Relaxed structures from a DFT study of Rh on Mo's site at the 1/2⟨111⟩ screw dislocation in Mo (Im-3m)

They can include metastable forms and reference structures, such as a clean host or a free molecule. Learned potentials proposed many of the starting structures, and made any amorphous part.

The defect in the dipole's cell (Mo692Rh), relaxed in PBEsol with the first 510 atoms held:
693
Lattice="26.8772 -24.396 1.3538 26.8772 24.396 -1.3538 0 0 8.1315" pbc="T T T"
Mo 27.551 21.079 -1.038
Mo 37.763 12.198 -0.619
Mo 14.741 12.197 -0.55
Mo 18.612 9.994 -0.378
Mo 18.611 14.401 -0.379
Mo 33.944 14.419 -0.445
Mo 18.619 5.584 -0.28
Mo 22.465 7.778 -0.258
Mo 30.125 7.75 -0.296
Mo 26.304 9.98 -0.275
Mo 22.466 12.197 -0.3
Mo 30.128 12.197 -0.337
Mo 26.304 14.414 -0.275
Mo 22.464 16.616 -0.258
Mo 30.125 16.645 -0.294
Mo 26.291 5.543 -0.197
Mo 26.291 18.851 -0.195
Mo 30.104 21.093 -0.162
Mo 18.591 1.157 -0.052
Mo 9.552 3.385 -0.087
Mo 22.445 3.35 -0.132
Mo 26.25 1.105 -0.048
Mo 26.25 23.29 -0.046
Mo 9.573 7.785 0.066
Mo 18.54 -3.298 0.217
Mo 14.756 -1.093 0.219
Mo 13.46 5.582 0.335
Mo 13.452 9.99 0.295
Mo 36.489 14.414 0.348
Mo 4.481 -1.073 0.375
Mo 50.574 -1.123 0.409
Mo 14.707 -5.544 0.492
Mo 8.275 1.167 0.533
Mo 17.328 7.789 0.514
Mo 17.321 12.197 0.467
Mo 32.672 12.197 0.495
Mo 32.671 16.646 0.538
Mo 37.745 -9.991 0.606
Mo 4.43 3.369 0.609
Mo 21.183 9.991 0.593
Mo 28.854 9.975 0.601
Mo 25.027 12.197 0.622
Mo 21.183 14.403 0.593
Mo 28.854 14.42 0.602
Mo 10.887 -7.77 0.749
Mo 13.476 1.164 0.683
Mo 17.332 3.379 0.684
Mo 28.844 5.531 0.683
Mo 21.181 5.573 0.682
Mo 25.023 7.767 0.661
Mo 25.022 16.627 0.661
Mo 21.18 18.821 0.681
Mo 28.843 18.864 0.685
Mo 10.882 -3.336 0.824
Mo 24.998 3.333 0.777
Mo 8.274 5.585 0.841
Mo 24.997 21.062 0.779
Mo 24.946 -1.106 0.948
Mo 21.143 1.14 0.86
Mo 7.066 -5.528 0.996
Mo 28.752 -3.35 1.032
Mo 17.288 -1.068 1.019
Mo 24.905 -18.852 1.096
Mo 24.905 -5.544 1.097
Mo 21.092 -3.304 1.065
Mo 12.16 3.405 1.129
Mo 12.16 7.783 1.13
Mo 32.578 -18.811 1.182
Mo 21.071 -16.646 1.194
Mo 28.732 -16.617 1.158
Mo 24.893 -14.415 1.175
Mo 21.069 -12.198 1.237
Mo 28.731 -12.198 1.2
Mo 24.893 -9.98 1.175
Mo 21.071 -7.75 1.196
Mo 28.732 -7.779 1.159
Mo 49.321 -3.351 1.222
Mo 7.031 -1.067 1.238
Mo 32.585 -14.402 1.279
Mo 17.252 -9.977 1.346
Mo 32.585 -9.994 1.279
Mo 17.254 -5.528 1.26
Mo 16.033 9.992 1.327
Mo 35.216 12.198 1.302
Mo 16.033 14.403 1.326
Mo 35.217 16.638 1.335
Mo 36.455 -12.198 1.45
Mo 13.438 -3.337 1.432
Mo 3.176 1.141 1.397
Mo 16.046 5.584 1.418
Mo 31.4 9.973 1.448
Mo 31.4 14.422 1.449
Mo 13.434 -12.198 1.52
Mo 13.433 -7.771 1.506
Mo 19.9 7.787 1.502
Mo 23.747 9.985 1.53
Mo 19.897 12.197 1.456
Mo 27.58 12.197 1.513
Mo 23.747 14.409 1.53
Mo 19.899 16.607 1.502
Mo 31.394 18.871 1.538
Mo 40.328 -9.991 1.648
Mo 10.846 1.166 1.581
Mo 6.988 3.379 1.576
Mo 19.891 3.368 1.649
Mo 23.737 5.558 1.61
Mo 27.576 7.757 1.552
Mo 27.576 16.637 1.553
Mo 23.736 18.836 1.611
Mo 16.045 1.166 1.726
Mo 27.551 3.316 1.671
Mo 27.551 21.079 1.672
Mo 27.5 -23.273 1.845
Mo 9.613 -5.544 1.763
Mo 27.5 -1.123 1.845
Mo 23.697 1.122 1.766
Mo 23.645 -21.079 1.938
Mo 23.645 -3.317 1.94
Mo 19.838 -1.074 1.882
Mo 10.861 5.582 1.923
Mo 27.46 -18.837 2
Mo 27.46 -5.559 2.001
Mo 5.78 -3.297 2.04
Mo 9.564 -1.092 2.039
Mo 23.621 -16.638 2.058
Mo 31.297 -16.608 2.109
Mo 27.449 -14.409 2.081
Mo 23.616 -12.198 2.098
Mo 27.449 -9.986 2.081
Mo 23.62 -7.758 2.059
Mo 31.297 -7.788 2.109
Mo 19.802 -5.525 2.075
Mo 15.989 -3.308 2.129
Mo 37.763 12.198 2.091
Mo 19.796 -14.423 2.162
Mo 31.3 -12.198 2.155
Mo 19.796 -9.974 2.163
Mo 1.927 -1.089 2.201
Mo 14.747 7.785 2.193
Mo 14.741 12.197 2.161
Mo 35.164 -14.403 2.285
Mo 15.981 -12.198 2.309
Mo 35.163 -9.993 2.284
Mo 15.98 -7.759 2.277
Mo 51.823 1.105 2.303
Mo 5.729 1.157 2.31
Mo 14.768 3.384 2.347
Mo 18.612 9.994 2.332
Mo 18.611 14.401 2.332
Mo 33.944 14.419 2.266
Mo 18.619 5.584 2.431
Mo 30.125 7.75 2.415
Mo 26.304 9.98 2.436
Mo 22.466 12.197 2.411
Mo 30.128 12.197 2.373
Mo 26.304 14.414 2.436
Mo 30.125 16.645 2.417
Mo 39.037 -12.198 2.483
Mo 12.16 -9.986 2.483
Mo 12.16 -5.555 2.483
Mo 12.159 -1.109 2.486
Mo 26.291 5.543 2.514
Mo 22.465 7.778 2.452
Mo 22.464 16.616 2.452
Mo 26.291 18.851 2.515
Mo 30.104 21.093 2.549
Mo 9.552 3.385 2.624
Mo 22.445 3.35 2.579
Mo 26.25 1.105 2.663
Mo 18.591 1.157 2.659
Mo 26.25 23.29 2.665
Mo 26.199 -21.062 2.832
Mo 8.331 -3.307 2.838
Mo 26.198 -3.333 2.834
Mo 22.392 -1.089 2.766
Mo 9.573 7.785 2.777
Mo 22.353 -18.865 2.926
Mo 30.016 -18.822 2.929
Mo 26.174 -16.628 2.949
Mo 26.174 -7.768 2.95
Mo 30.016 -5.574 2.929
Mo 22.352 -5.531 2.928
Mo 18.54 -3.298 2.928
Mo 14.756 -1.093 2.93
Mo 22.342 -14.42 3.009
Mo 30.013 -14.404 3.018
Mo 26.17 -12.198 2.989
Mo 22.342 -9.975 3.01
Mo 30.013 -9.992 3.018
Mo 13.46 5.582 3.046
Mo 13.452 9.99 3.005
Mo 33.869 -16.606 3.099
Mo 18.525 -12.198 3.116
Mo 33.875 -12.198 3.144
Mo 18.525 -7.75 3.074
Mo 4.481 -1.073 3.086
Mo 50.574 -1.123 3.12
Mo 36.489 14.414 3.059
Mo 14.707 -5.544 3.203
Mo 8.275 1.167 3.243
Mo 17.328 7.789 3.224
Mo 17.321 12.197 3.178
Mo 32.672 12.197 3.205
Mo 32.671 16.646 3.249
Mo 37.745 -14.406 3.317
Mo 14.708 -9.982 3.263
Mo 37.745 -9.991 3.316
Mo 4.43 3.369 3.32
Mo 21.183 9.991 3.303
Mo 28.854 9.975 3.312
Mo 25.027 12.197 3.332
Mo 21.183 14.403 3.303
Mo 28.854 14.42 3.313
Mo 13.476 1.164 3.394
Mo 17.332 3.379 3.394
Mo 28.844 5.531 3.393
Mo 21.181 5.573 3.393
Mo 25.023 7.767 3.371
Mo 25.022 16.627 3.372
Mo 21.18 18.821 3.392
Mo 28.844 18.864 3.396
Mo 10.887 -7.77 3.459
Mo 10.882 -3.336 3.535
Mo 24.998 3.333 3.488
Mo 24.997 21.062 3.489
Mo 21.143 1.14 3.571
Mo 8.274 5.585 3.552
Mo 28.753 -21.045 3.743
Mo 7.066 -5.528 3.707
Mo 28.752 -3.35 3.743
Mo 17.288 -1.068 3.73
Mo 24.946 -1.106 3.658
Mo 24.905 -18.852 3.806
Mo 24.905 -5.544 3.808
Mo 21.092 -3.304 3.775
Mo 12.16 3.405 3.839
Mo 12.16 7.783 3.84
Mo 32.578 -18.811 3.893
Mo 21.071 -16.646 3.905
Mo 28.732 -16.617 3.869
Mo 24.893 -14.415 3.885
Mo 21.069 -12.198 3.948
Mo 28.731 -12.198 3.911
Mo 24.893 -9.98 3.886
Mo 21.071 -7.75 3.906
Mo 28.732 -7.779 3.869
Mo 49.321 -3.351 3.932
Mo 7.031 -1.067 3.949
Mo 32.585 -14.402 3.989
Mo 32.585 -9.994 3.989
Mo 17.254 -5.528 3.97
Mo 16.033 9.992 4.037
Mo 35.216 12.198 4.013
Mo 16.033 14.403 4.036
Mo 35.217 16.638 4.045
Mo 17.253 -9.977 4.056
Mo 13.438 -3.337 4.143
Mo 3.176 1.141 4.108
Mo 16.046 5.584 4.129
Mo 13.434 -12.198 4.23
Mo 36.455 -12.198 4.161
Mo 13.433 -7.771 4.217
Mo 19.9 7.787 4.213
Mo 23.747 9.985 4.24
Mo 31.4 9.973 4.158
Mo 19.897 12.197 4.166
Mo 27.58 12.197 4.223
Mo 23.747 14.409 4.24
Mo 31.4 14.422 4.159
Mo 19.899 16.607 4.212
Mo 31.394 18.871 4.248
Mo 10.846 1.166 4.292
Mo 6.988 3.379 4.286
Mo 23.737 5.558 4.321
Mo 27.576 7.757 4.262
Mo 27.576 16.637 4.264
Mo 23.736 18.836 4.321
Mo 40.328 -9.991 4.359
Mo 16.045 1.166 4.437
Mo 27.551 3.316 4.381
Mo 19.891 3.368 4.359
Mo 27.551 21.079 4.383
Mo 9.613 -5.544 4.473
Mo 23.697 1.122 4.476
Mo 27.5 -23.273 4.556
Mo 23.645 -21.079 4.649
Mo 19.838 -1.074 4.593
Mo 27.5 -1.123 4.556
Mo 10.861 5.582 4.634
Mo 27.46 -18.837 4.71
Mo 27.46 -5.559 4.711
Mo 23.645 -3.317 4.651
Mo 9.564 -1.092 4.749
Mo 23.621 -16.638 4.768
Mo 31.297 -16.608 4.82
Mo 27.449 -14.409 4.792
Mo 23.616 -12.198 4.809
Mo 27.449 -9.986 4.792
Mo 23.62 -7.758 4.77
Mo 31.297 -7.788 4.819
Mo 19.802 -5.525 4.785
Mo 5.78 -3.298 4.751
Mo 15.989 -3.308 4.839
Mo 37.763 12.198 4.802
Mo 19.796 -14.423 4.873
Mo 31.3 -12.198 4.865
Mo 19.796 -9.974 4.874
Mo 1.927 -1.089 4.911
Mo 14.747 7.785 4.903
Mo 14.741 12.197 4.871
Mo 35.164 -14.403 4.996
Mo 15.981 -12.198 5.019
Mo 35.163 -9.993 4.995
Mo 15.98 -7.759 4.987
Mo 51.823 1.105 5.013
Mo 5.729 1.157 5.021
Mo 18.612 9.994 5.043
Mo 18.611 14.401 5.042
Mo 33.944 14.419 4.976
Mo 14.768 3.384 5.058
Mo 18.619 5.584 5.141
Mo 30.125 7.75 5.125
Mo 26.304 9.98 5.146
Mo 22.466 12.197 5.121
Mo 30.128 12.197 5.084
Mo 26.304 14.414 5.146
Mo 30.125 16.645 5.127
Mo 39.037 -12.198 5.193
Mo 12.16 -9.986 5.193
Mo 12.16 -5.555 5.193
Mo 12.159 -1.109 5.196
Mo 26.291 5.543 5.224
Mo 22.465 7.778 5.163
Mo 22.464 16.616 5.163
Mo 26.291 18.851 5.226
Mo 9.552 3.385 5.334
Mo 22.445 3.35 5.289
Mo 30.104 21.093 5.259
Mo 26.25 1.105 5.373
Mo 18.591 1.157 5.369
Mo 26.25 23.29 5.375
Mo 26.199 -21.062 5.543
Mo 8.331 -3.307 5.549
Mo 26.198 -3.333 5.544
Mo 22.392 -1.089 5.476
Mo 9.573 7.785 5.487
Mo 22.353 -18.865 5.636
Mo 30.016 -18.822 5.64
Mo 30.016 -5.574 5.639
Mo 22.352 -5.531 5.639
Mo 18.54 -3.298 5.638
Mo 14.756 -1.093 5.64
Mo 26.174 -16.628 5.66
Mo 22.342 -14.42 5.719
Mo 30.013 -14.404 5.729
Mo 26.17 -12.198 5.7
Mo 22.342 -9.975 5.72
Mo 30.013 -9.992 5.729
Mo 26.174 -7.768 5.661
Mo 13.452 9.99 5.716
Mo 33.869 -16.606 5.809
Mo 18.525 -12.198 5.827
Mo 18.525 -7.75 5.785
Mo 4.481 -1.073 5.796
Mo 50.574 -1.123 5.83
Mo 13.46 5.582 5.756
Mo 36.489 14.414 5.769
Mo 33.875 -12.198 5.854
Mo 14.707 -5.544 5.913
Mo 17.328 7.789 5.935
Mo 17.321 12.197 5.888
Mo 32.672 12.197 5.916
Mo 37.745 -14.406 6.027
Mo 14.708 -9.982 5.973
Mo 37.745 -9.991 6.027
Mo 8.275 1.167 5.954
Mo 4.43 3.369 6.03
Mo 21.183 9.991 6.014
Mo 28.854 9.975 6.022
Mo 25.027 12.197 6.043
Mo 21.183 14.403 6.014
Mo 28.854 14.42 6.024
Mo 32.671 16.646 5.96
Mo 13.476 1.164 6.105
Mo 17.332 3.379 6.105
Mo 28.844 5.531 6.104
Mo 21.181 5.573 6.103
Mo 25.023 7.767 6.082
Mo 25.022 16.627 6.083
Mo 21.18 18.821 6.103
Mo 28.844 18.864 6.107
Mo 10.887 -7.77 6.17
Mo 10.882 -3.336 6.245
Mo 24.998 3.333 6.198
Mo 24.997 21.062 6.2
Mo 21.143 1.14 6.281
Mo 8.274 5.585 6.262
Mo 7.066 -5.528 6.417
Mo 17.288 -1.068 6.44
Mo 24.946 -1.106 6.369
Mo 28.753 -21.045 6.454
Mo 24.905 -18.852 6.517
Mo 24.905 -5.544 6.518
Mo 28.752 -3.35 6.453
Mo 21.092 -3.304 6.486
Mo 32.578 -18.811 6.603
Mo 21.071 -16.646 6.615
Mo 28.732 -16.617 6.579
Mo 24.893 -14.415 6.596
Mo 28.731 -12.198 6.621
Mo 24.893 -9.98 6.596
Mo 21.071 -7.75 6.617
Mo 28.732 -7.779 6.58
Mo 49.321 -3.351 6.643
Mo 12.16 3.405 6.55
Mo 12.16 7.783 6.551
Mo 32.585 -14.402 6.7
Mo 21.069 -12.198 6.658
Mo 32.585 -9.994 6.7
Mo 17.254 -5.528 6.681
Mo 7.031 -1.067 6.659
Mo 16.033 9.992 6.748
Mo 35.216 12.198 6.724
Mo 16.033 14.403 6.747
Mo 17.253 -9.977 6.767
Mo 3.176 1.141 6.819
Mo 16.046 5.584 6.839
Mo 35.217 16.638 6.756
Mo 13.434 -12.198 6.941
Mo 36.455 -12.198 6.871
Mo 13.433 -7.771 6.927
Mo 13.438 -3.337 6.854
Mo 19.9 7.787 6.924
Mo 31.4 9.973 6.869
Mo 19.897 12.197 6.877
Mo 27.58 12.197 6.934
Mo 31.4 14.422 6.87
Mo 19.899 16.607 6.923
Mo 10.846 1.166 7.003
Mo 6.988 3.379 6.997
Mo 23.737 5.558 7.032
Mo 27.576 7.757 6.973
Mo 23.747 9.985 6.951
Mo 23.747 14.409 6.951
Mo 27.576 16.637 6.974
Mo 23.736 18.836 7.032
Mo 31.394 18.871 6.959
Mo 40.328 -9.991 7.069
Mo 16.045 1.166 7.148
Mo 27.551 3.316 7.092
Mo 19.891 3.368 7.07
Mo 9.613 -5.544 7.184
Mo 23.697 1.122 7.187
Mo 27.5 -23.273 7.266
Mo 19.838 -1.074 7.304
Mo 27.5 -1.123 7.266
Mo 10.861 5.582 7.345
Mo 23.645 -21.079 7.359
Mo 27.46 -18.837 7.421
Mo 27.46 -5.559 7.421
Mo 23.645 -3.317 7.361
Mo 23.621 -16.638 7.479
Mo 31.297 -16.608 7.53
Mo 27.449 -14.409 7.502
Mo 23.616 -12.198 7.519
Mo 27.449 -9.986 7.502
Mo 23.62 -7.758 7.48
Mo 31.297 -7.788 7.529
Mo 19.802 -5.525 7.496
Mo 5.78 -3.297 7.462
Mo 15.989 -3.308 7.55
Mo 9.564 -1.092 7.46
Mo 19.796 -14.423 7.583
Mo 31.3 -12.198 7.575
Mo 19.796 -9.974 7.584
Mo 1.927 -1.089 7.622
Mo 14.747 7.785 7.614
Mo 35.164 -14.403 7.705
Mo 15.981 -12.198 7.729
Mo 35.163 -9.993 7.705
Mo 15.98 -7.759 7.698
Mo 51.823 1.105 7.724
Mo 5.729 1.157 7.732
Mo 14.768 3.384 7.769
Mo 39.037 -12.198 7.903
Mo 12.16 -9.986 7.904
Mo 12.16 -5.555 7.904
Mo 12.159 -1.109 7.907
Mo 22.392 -1.089 8.187
Mo 26.199 -21.062 8.253
Mo 22.353 -18.865 8.346
Mo 30.016 -5.574 8.349
Mo 22.352 -5.531 8.349
Mo 8.33 -3.307 8.26
Mo 26.198 -3.333 8.254
Mo 30.016 -18.822 8.35
Mo 26.174 -16.628 8.37
Mo 22.342 -14.42 8.429
Mo 30.013 -14.404 8.439
Mo 26.17 -12.198 8.41
Mo 22.342 -9.975 8.43
Mo 30.013 -9.992 8.439
Mo 26.174 -7.768 8.371
Mo 33.869 -16.606 8.519
Mo 18.525 -12.198 8.537
Mo 18.525 -7.75 8.495
Mo 33.875 -12.198 8.564
Mo 37.745 -14.406 8.737
Mo 14.708 -9.982 8.684
Mo 28.753 -21.045 9.164
Mo 33.946 9.974 -0.442
Mo 30.102 3.304 -0.158
Mo 44.13 5.523 -0.11
Mo 40.353 3.296 0.022
Mo 33.868 -3.376 0.227
Mo 37.742 -1.089 0.233
Mo 40.308 7.758 0.15
Mo 46.766 -3.37 0.285
Mo 42.925 -1.163 0.344
Mo 36.496 5.522 0.434
Mo 36.492 9.978 0.353
Mo 46.721 1.071 0.513
Mo 32.674 7.748 0.543
Mo 37.74 -5.57 0.569
Mo 32.651 3.296 0.7
Mo 42.881 3.298 0.733
Mo 46.68 5.524 0.711
Mo 41.62 -7.781 0.832
Mo 36.413 1.086 0.759
Mo 28.803 1.088 0.85
Mo 42.855 7.754 0.915
Mo 41.633 -3.361 0.979
Mo 32.605 -1.159 0.965
Mo 45.492 -5.585 1.068
Mo 39.035 5.526 1.136
Mo 39.037 9.98 1.13
Mo 32.581 -5.584 1.184
Rh 39.023 1.176 1.184
Mo 17.25 -14.423 1.343
Mo 36.441 -3.357 1.27
Mo 45.47 -1.161 1.285
Mo 35.218 7.755 1.345
Mo 36.453 -7.781 1.42
Mo 49.272 1.088 1.405
Mo 41.653 1.079 1.471
Mo 35.19 3.301 1.522
Mo 31.394 5.524 1.544
Mo 45.421 3.295 1.552
Mo 40.333 -5.571 1.681
Mo 31.353 1.072 1.739
Mo 41.574 5.518 1.827
Mo 44.202 -7.788 1.863
Mo 35.15 -1.16 1.905
Mo 41.582 9.977 1.906
Mo 31.308 -3.369 1.967
Mo 44.206 -3.377 2.023
Mo 40.332 -1.088 2.02
Mo 37.765 7.759 2.113
Mo 35.155 -5.58 2.197
Mo 48.024 -1.144 2.207
Mo 44.173 1.064 2.343
Mo 37.71 3.307 2.252
Mo 33.947 9.974 2.269
Mo 47.971 3.303 2.412
Mo 33.942 5.524 2.368
Mo 39.037 -7.778 2.481
Mo 39.046 -3.379 2.483
Mo 33.889 1.066 2.621
Mo 30.101 3.304 2.553
Mo 44.126 5.523 2.599
Mo 40.291 3.285 2.746
Mo 42.916 -5.579 2.761
Mo 30.053 -1.142 2.757
Mo 33.869 -3.377 2.934
Mo 40.307 7.758 2.859
Mo 46.766 -3.371 2.995
Mo 37.727 -1.151 2.951
Mo 42.911 -1.16 3.043
Mo 18.522 -16.649 3.067
Mo 33.871 -7.788 3.099
Mo 36.48 5.549 3.146
Mo 36.491 9.978 3.064
Mo 46.721 1.071 3.222
Mo 37.74 -5.57 3.275
Mo 32.673 7.749 3.255
Mo 32.648 3.296 3.414
Mo 42.865 3.296 3.443
Mo 46.679 5.524 3.421
Mo 41.621 -7.783 3.541
Mo 36.391 1.077 3.467
Mo 28.802 1.088 3.56
Mo 42.851 7.75 3.623
Mo 41.638 -3.372 3.68
Mo 32.603 -1.158 3.676
Mo 45.492 -5.584 3.778
Mo 39.03 5.531 3.84
Mo 39.037 9.982 3.839
Mo 32.582 -5.583 3.894
Mo 38.973 1.103 3.909
Mo 36.43 -3.378 3.981
Mo 45.474 -1.161 3.994
Mo 17.25 -14.422 4.053
Mo 36.452 -7.782 4.131
Mo 49.271 1.088 4.115
Mo 35.221 7.752 4.057
Mo 41.618 1.082 4.204
Mo 35.194 3.302 4.235
Mo 45.418 3.294 4.26
Mo 31.394 5.525 4.255
Mo 40.335 -5.578 4.396
Mo 31.352 1.072 4.453
Mo 41.576 5.523 4.534
Mo 44.202 -7.788 4.574
Mo 35.146 -1.172 4.625
Mo 41.582 9.977 4.617
Mo 31.308 -3.37 4.677
Mo 44.204 -3.376 4.732
Mo 40.359 -1.152 4.727
Mo 37.766 7.762 4.828
Mo 35.156 -5.581 4.91
Mo 48.023 -1.144 4.917
Mo 37.749 3.322 4.939
Mo 44.175 1.06 5.043
Mo 33.947 9.974 4.98
Mo 47.971 3.304 5.121
Mo 33.942 5.526 5.082
Mo 39.037 -7.779 5.191
Mo 39.037 -3.393 5.189
Mo 33.903 1.061 5.337
Mo 30.102 3.304 5.264
Mo 44.13 5.526 5.308
Mo 42.917 -5.582 5.472
Mo 30.052 -1.143 5.467
Mo 40.325 3.323 5.469
Mo 33.871 -3.376 5.649
Mo 40.308 7.761 5.567
Mo 46.766 -3.371 5.706
Mo 37.716 -1.161 5.65
Mo 18.522 -16.649 5.777
Mo 33.871 -7.788 5.81
Mo 42.933 -1.174 5.752
Mo 36.492 9.977 5.774
Mo 46.723 1.071 5.931
Mo 36.497 5.523 5.86
Mo 37.738 -5.577 5.986
Mo 32.674 7.748 5.965
Mo 32.655 3.295 6.124
Mo 46.68 5.524 6.131
Mo 36.46 1.083 6.169
Mo 42.879 3.301 6.153
Mo 41.622 -7.783 6.253
Mo 28.803 1.087 6.271
Mo 42.853 7.751 6.334
Mo 41.644 -3.379 6.398
Mo 32.602 -1.16 6.388
Mo 45.492 -5.584 6.489
Mo 32.581 -5.583 6.605
Mo 39.076 1.092 6.589
Mo 39.044 5.532 6.562
Mo 39.038 9.982 6.552
Mo 36.436 -3.373 6.701
Mo 45.472 -1.159 6.706
Mo 17.25 -14.422 6.763
Mo 36.452 -7.782 6.842
Mo 49.272 1.088 6.826
Mo 35.222 7.751 6.768
Mo 41.687 1.071 6.9
Mo 35.207 3.299 6.941
Mo 45.424 3.295 6.971
Mo 31.394 5.524 6.965
Mo 40.333 -5.571 7.107
Mo 31.353 1.072 7.161
Mo 41.591 5.546 7.249
Mo 44.202 -7.789 7.284
Mo 35.164 -1.16 7.335
Mo 41.584 9.978 7.327
Mo 31.308 -3.37 7.388
Mo 44.205 -3.379 7.447
Mo 40.356 -1.161 7.423
Mo 37.767 7.758 7.535
Mo 35.157 -5.577 7.621
Mo 48.022 -1.144 7.628
Mo 37.774 3.291 7.663
Mo 44.187 1.063 7.76
Mo 47.972 3.303 7.833
Mo 33.945 5.524 7.79
Mo 39.036 -7.778 7.902
Mo 39.027 -3.379 7.897
Mo 33.899 1.065 8.036
Mo 42.917 -5.582 8.184
Mo 30.051 -1.143 8.177
Mo 18.523 -16.648 8.487
Mo 33.871 -7.788 8.52
